Relaxed point defects in W3TeSe5 (Cmc21)

Each is one defect in a periodic cell, named by the atoms that it adds and removes. Nearby atoms may have rearranged, and its site needn't be the most stable one. Unless it was free, the lattice is the bulk crystal's, which may come from another functional.

One interstitial H atom (HSe30Te6W18, charge -1), loosely relaxed in r2SCAN+rVV10:
55
Lattice="-10.0087 0 0 -5.0044 8.6692 0 0 0 -13.4319" pbc="T T T"
Se -3.401 3.787 -11.885
Se -8.243 6.765 -11.782
Se -8.328 0.934 -11.744
Se -1.655 0.954 -11.74
Se -6.666 3.818 -11.734
Se -10.028 3.863 -11.651
Se -11.669 6.662 -11.722
Se -4.962 6.719 -11.667
Se -4.975 0.948 -11.643
W -9.992 1.862 -10.08
W -6.707 1.914 -10.07
W -3.26 2.028 -10.059
W -11.952 4.66 -10.075
W -4.937 4.704 -10.075
W -8.239 4.881 -10.068
H -9.805 5.761 -10.057
W -9.948 7.596 -10.08
W -13.278 7.707 -10.064
W -6.657 7.709 -10.07
Se -8.339 0.948 -8.405
Se -1.637 0.955 -8.404
Se -6.662 3.825 -8.414
Se -11.658 6.663 -8.427
Se -8.252 6.779 -8.366
Se -3.408 3.816 -8.255
Te -4.979 0.931 -8.231
Te -10.028 3.859 -8.235
Te -4.963 6.729 -8.197
Se -10.021 1.941 -4.952
Se -6.687 1.945 -5.008
Se -3.341 1.949 -5.007
Se -11.694 4.835 -5.009
Se -8.351 4.84 -5.009
Se -13.349 7.731 -5.01
Se -6.687 7.729 -5.007
Se -5.021 4.83 -4.95
Se -10.024 7.719 -4.947
W -8.33 0.97 -3.342
W -5.02 1.021 -3.346
W -1.714 0.967 -3.338
W -10.029 3.908 -3.347
W -6.726 3.852 -3.342
W -3.325 3.86 -3.341
W -11.729 6.738 -3.338
W -8.329 6.75 -3.341
W -5.019 6.802 -3.35
Se -6.684 1.942 -1.684
Se -3.348 1.948 -1.685
Se -11.69 4.827 -1.681
Se -8.354 4.838 -1.688
Se -13.359 7.727 -1.684
Se -6.68 7.722 -1.686
Te -10.021 1.951 -1.466
Te -5.026 4.842 -1.475
Te -10.024 7.727 -1.472

One interstitial H atom (HSe80Te16W48, charge +1), relaxed in r2SCAN+rVV10:
145
Lattice="-10.0087 -11.559 0 10.0087 -11.559 0 -10.0087 0 13.4319" pbc="T T T"
Se -1.673 -22.173 1.712
Se -3.329 -19.283 1.709
Se -1.674 -16.394 1.709
Se 1.67 -16.393 1.709
Se -6.672 -13.498 1.711
Se -3.332 -13.509 1.708
Se 3.323 -13.498 1.711
Se 6.676 -13.504 1.713
Se -8.332 -10.611 1.712
Se -1.674 -10.641 1.692
Se 1.672 -10.611 1.705
Se -6.685 -7.721 1.709
Se -3.357 -7.706 1.693
Se 0.033 -7.692 1.739
Se 3.339 -7.72 1.709
Se -1.674 -4.831 1.706
Se 1.681 -4.825 1.711
Se -0.002 -19.274 1.764
Se -5.002 -16.383 1.764
Se -0.001 -13.5 1.762
Se -5.003 -10.602 1.76
Se 5.002 -10.603 1.767
Se -5.013 -4.817 1.764
Se 0.003 -1.934 1.768
W -3.311 -21.19 3.38
W -5 -18.345 3.371
W -1.697 -18.299 3.379
W -0.002 -15.459 3.371
W -6.694 -15.404 3.38
W -3.309 -15.413 3.38
W 3.299 -15.405 3.38
W -4.997 -12.561 3.372
W 4.999 -12.568 3.371
W -8.31 -12.52 3.381
W -1.698 -12.533 3.379
W 1.683 -12.516 3.381
W -10.008 -9.678 3.371
W 0.005 -9.675 3.367
W -6.695 -9.627 3.38
W -3.316 -9.632 3.379
W 3.301 -9.626 3.379
H -1.65 -8.668 3.407
W -5.019 -6.779 3.371
W -8.319 -6.74 3.38
W -1.694 -6.733 3.377
W 1.707 -6.733 3.379
W -3.313 -3.858 3.381
W 0.001 -3.902 3.372
W -1.698 -0.963 3.38
Se -6.661 -19.276 5.038
Se -3.336 -19.278 5.037
Se -8.335 -16.379 5.037
Se -1.666 -16.391 5.038
Se 1.662 -16.389 5.038
Se -6.664 -13.494 5.038
Se -3.339 -13.504 5.04
Se 3.333 -13.493 5.036
Se -11.673 -10.609 5.035
Se -8.341 -10.606 5.036
Se 1.664 -10.604 5.041
Se -6.678 -7.716 5.038
Se -1.664 -4.828 5.041
Se -3.34 -1.94 5.035
Se -1.666 -10.639 5.055
Se -3.366 -7.701 5.054
Te -4.999 -16.393 5.256
Te -10.005 -13.501 5.253
Te 0.003 -13.512 5.256
Te -5.004 -10.612 5.261
Te 5.005 -10.613 5.252
Te -10.01 -7.725 5.253
Te 0.03 -7.706 5.269
Te -5.012 -4.823 5.255
Se -6.679 -21.177 8.41
Se -8.335 -18.287 8.411
Se -6.679 -15.397 8.41
Se -3.331 -15.398 8.41
Se -11.684 -12.507 8.41
Se -8.335 -12.508 8.41
Se -1.675 -12.508 8.41
Se 1.674 -12.508 8.41
Se -13.34 -9.618 8.41
Se -6.68 -9.618 8.41
Se -3.331 -9.618 8.411
Se -11.684 -6.728 8.41
Se -8.336 -6.728 8.41
Se -1.676 -6.728 8.411
Se -6.68 -3.838 8.41
Se -3.331 -3.838 8.41
Se -5.005 -18.297 8.466
Se -10.01 -15.407 8.465
Se -0.001 -15.407 8.465
Se -15.014 -12.517 8.465
Se -5.005 -12.517 8.465
Se -10.01 -9.628 8.465
Se -0.001 -9.628 8.467
Se -5.006 -6.738 8.466
W -8.312 -22.16 10.079
W -6.699 -19.27 10.079
W -10.009 -19.222 10.07
W -11.704 -16.379 10.079
W -8.312 -16.38 10.078
W -1.695 -16.379 10.078
W -5.005 -16.332 10.069
W -13.316 -13.491 10.078
W -6.699 -13.49 10.078
W -3.308 -13.491 10.078
W -10.009 -13.442 10.069
W 0 -13.442 10.069
W -15.013 -10.553 10.069
W -11.704 -10.6 10.078
W -8.312 -10.601 10.078
W -5.005 -10.553 10.07
W -1.695 -10.6 10.079
W -13.317 -7.712 10.078
W -10.009 -7.663 10.069
W -6.7 -7.711 10.079
W -3.308 -7.712 10.079
W -8.312 -4.822 10.078
W -5.005 -4.773 10.07
W -6.699 -1.931 10.079
Se -11.676 -18.292 11.734
Se -8.345 -18.292 11.734
Se -13.349 -15.402 11.734
Se -6.672 -15.402 11.733
Se -3.341 -15.402 11.733
Se -11.676 -12.513 11.733
Se -8.345 -12.513 11.733
Se -1.667 -12.513 11.734
Se -16.68 -9.623 11.734
Se -13.349 -9.623 11.733
Se -6.671 -9.623 11.733
Se -3.34 -9.623 11.734
Se -11.676 -6.733 11.733
Se -8.344 -6.733 11.733
Se -6.672 -3.843 11.734
Se -8.345 -0.953 11.734
Te -10.012 -21.176 11.95
Te -5.008 -18.286 11.948
Te -10.011 -15.396 11.948
Te -15.016 -12.508 11.947
Te -5.007 -12.508 11.948
Te -10.012 -9.618 11.947
Te -5.008 -6.728 11.95
Te -10.012 -3.837 11.947

One interstitial H atom (HSe80Te16W48, atomic moments summing to 0.9 μB), loosely relaxed in r2SCAN+rVV10:
145
Lattice="-10.0087 -11.559 0 10.0087 -11.559 0 -10.0087 0 13.4319" pbc="T T T"
Se -3.361 -19.326 1.625
Se -1.655 -22.176 1.689
Se -4.982 -16.402 1.745
Se -1.648 -16.412 1.692
Se 1.765 -16.361 1.651
Se -6.651 -13.513 1.688
Se -3.305 -13.52 1.684
Se 0.028 -13.505 1.733
Se 3.366 -13.5 1.685
Se 6.711 -13.51 1.685
Se -8.311 -10.614 1.686
Se -4.982 -10.613 1.746
Se -1.652 -10.629 1.689
Se 1.695 -10.63 1.687
Se -6.643 -7.731 1.669
Se -3.303 -7.734 1.688
Se 0.022 -7.729 1.744
Se 3.345 -7.738 1.693
Se -4.953 -4.831 1.742
Se -1.638 -4.844 1.688
Se 1.7 -4.845 1.686
Se 0.029 -1.937 1.747
Se 0.014 -19.278 1.752
Se 5.027 -10.617 1.751
W -4.973 -18.381 3.349
W -1.823 -18.38 3.35
W 0.084 -15.46 3.346
W -4.976 -12.58 3.347
W 5.035 -12.582 3.349
W -9.991 -9.693 3.345
W 0.022 -9.696 3.348
W -4.98 -6.797 3.348
W 0.031 -3.905 3.348
W -3.296 -21.18 3.361
H 0.142 -17.361 3.368
W -6.68 -15.423 3.355
W -3.293 -15.427 3.355
W 3.37 -15.402 3.357
W -8.283 -12.522 3.357
W -1.67 -12.542 3.355
W 1.72 -12.539 3.358
W -6.681 -9.627 3.355
W -3.286 -9.642 3.358
W 3.322 -9.646 3.359
W -1.671 -6.751 3.357
W 1.711 -6.752 3.357
W -8.228 -6.701 3.352
W -3.269 -3.856 3.358
W -1.676 -0.964 3.356
Se -6.653 -19.291 5.01
Se -8.315 -16.398 5.014
Se -1.639 -16.407 5.006
Se 1.757 -16.358 5.048
Se -6.641 -13.509 5.011
Se -3.311 -13.516 5.013
Se 3.375 -13.497 5.019
Se -11.65 -10.612 5.014
Se -8.32 -10.608 5.013
Se -1.643 -10.627 5.011
Se 1.686 -10.626 5.016
Se -6.638 -7.725 5.028
Se -3.312 -7.729 5.013
Se -1.628 -4.839 5.014
Se -3.305 -1.946 5.017
Se -3.363 -19.313 5.077
Te -4.977 -16.407 5.227
Te -9.978 -13.506 5.225
Te 0.026 -13.521 5.237
Te -4.981 -10.623 5.226
Te 5.03 -10.627 5.226
Te -9.992 -7.723 5.211
Te 0.025 -7.739 5.228
Te -4.95 -4.843 5.231
Se -6.677 -21.177 8.406
Se -8.335 -18.288 8.406
Se -6.677 -15.398 8.404
Se -3.33 -15.399 8.403
Se -11.681 -12.507 8.405
Se -8.334 -12.508 8.405
Se -1.672 -12.508 8.404
Se 1.675 -12.507 8.406
Se -13.339 -9.619 8.405
Se -6.678 -9.618 8.403
Se -3.33 -9.618 8.405
Se -11.682 -6.729 8.404
Se -8.336 -6.729 8.404
Se -1.674 -6.729 8.405
Se -6.677 -3.838 8.405
Se -3.329 -3.838 8.405
Se -5.005 -18.297 8.461
Se -10.009 -15.408 8.461
Se 0 -15.408 8.461
Se -15.012 -12.517 8.462
Se -5.003 -12.518 8.459
Se -10.009 -9.627 8.458
Se 0.001 -9.628 8.461
Se -5.004 -6.738 8.46
W -8.311 -22.16 10.075
W -6.698 -19.27 10.076
W -10.009 -19.223 10.066
W -11.703 -16.381 10.074
W -8.309 -16.381 10.073
W -1.694 -16.381 10.074
W -5.002 -16.332 10.065
W -13.314 -13.491 10.074
W -6.697 -13.49 10.073
W -3.305 -13.492 10.072
W -10.007 -13.443 10.065
W 0.001 -13.443 10.065
W -15.011 -10.553 10.067
W -11.702 -10.6 10.075
W -8.311 -10.601 10.072
W -5.004 -10.553 10.063
W -1.693 -10.6 10.073
W -13.315 -7.712 10.073
W -10.008 -7.664 10.065
W -6.699 -7.711 10.072
W -3.307 -7.712 10.074
W -8.31 -4.822 10.073
W -5.003 -4.773 10.064
W -6.698 -1.931 10.075
Se -11.676 -18.293 11.731
Se -8.344 -18.292 11.73
Se -13.348 -15.403 11.731
Se -6.669 -15.402 11.729
Se -3.338 -15.402 11.73
Se -11.674 -12.513 11.73
Se -8.343 -12.512 11.728
Se -1.666 -12.513 11.729
Se -16.679 -9.623 11.731
Se -13.347 -9.623 11.731
Se -6.671 -9.623 11.728
Se -3.34 -9.624 11.729
Se -11.675 -6.734 11.73
Se -8.344 -6.733 11.729
Se -6.67 -3.844 11.73
Se -8.343 -0.954 11.73
Te -10.011 -21.176 11.948
Te -5.005 -18.288 11.945
Te -10.011 -15.398 11.943
Te -15.013 -12.509 11.944
Te -5.004 -12.508 11.942
Te -10.01 -9.618 11.945
Te -5.009 -6.727 11.944
Te -10.009 -3.838 11.943
